Relaxed crystal structures

RbCuSe4 (P212121), relaxed in r2SCAN+rVV10:
{"group": "P2_12_12_1", "cell": {"a": 5.505, "b": 8.757, "c": 13.198}, "sites": [["Rb", "4a", 0.177, 0.0567, 0.3368], ["Cu", "4a", 0.0282, 0.1394, 0.0675], ["Se", "4a", 0.083, 0.5855, 0.928], ["Se", "4a", 0.142, 0.6905, 0.5986], ["Se", "4a", 0.1567, 0.3597, 0.8285], ["Se", "4a", 0.1605, 0.8817, 0.1003]]}

RbAgSe4 (P212121), relaxed in r2SCAN+rVV10:
{"group": "P2_12_12_1", "cell": {"a": 5.765, "b": 8.852, "c": 13.274}, "sites": [["Rb", "4a", 0.1654, 0.055, 0.3388], ["Ag", "4a", 0.0353, 0.1349, 0.0661], ["Se", "4a", 0.0873, 0.5799, 0.9227], ["Se", "4a", 0.1301, 0.6825, 0.6153], ["Se", "4a", 0.135, 0.3626, 0.8168], ["Se", "4a", 0.1917, 0.8617, 0.1034]]}

CsCuS4 (P212121), relaxed in r2SCAN+rVV10:
{"group": "P2_12_12_1", "cell": {"a": 5.208, "b": 8.713, "c": 13.472}, "sites": [["Cs", "4a", 0.1633, 0.0713, 0.3353], ["Cu", "4a", 0.0338, 0.1423, 0.0623], ["S", "4a", 0.0682, 0.568, 0.9239], ["S", "4a", 0.1212, 0.706, 0.5926], ["S", "4a", 0.1506, 0.3597, 0.8486], ["S", "4a", 0.1818, 0.9007, 0.0963]]}

CsAgSe4 (P212121), relaxed in r2SCAN+rVV10:
{"group": "P2_12_12_1", "cell": {"a": 5.807, "b": 9.018, "c": 13.744}, "sites": [["Cs", "4a", 0.1573, 0.0571, 0.3334], ["Ag", "4a", 0.0478, 0.1276, 0.0592], ["Se", "4a", 0.1012, 0.5758, 0.9254], ["Se", "4a", 0.1276, 0.6891, 0.612], ["Se", "4a", 0.1431, 0.3617, 0.8242], ["Se", "4a", 0.21, 0.862, 0.0968]]}

KCuSe4 (P212121), relaxed in r2SCAN+rVV10:
{"group": "P2_12_12_1", "cell": {"a": 5.489, "b": 8.611, "c": 12.757}, "sites": [["K", "4a", 0.1832, 0.056, 0.3418], ["Cu", "4a", 0.023, 0.1419, 0.0718], ["Se", "4a", 0.0781, 0.5874, 0.9258], ["Se", "4a", 0.145, 0.6856, 0.6015], ["Se", "4a", 0.1512, 0.3589, 0.8215], ["Se", "4a", 0.1538, 0.8801, 0.1061]]}
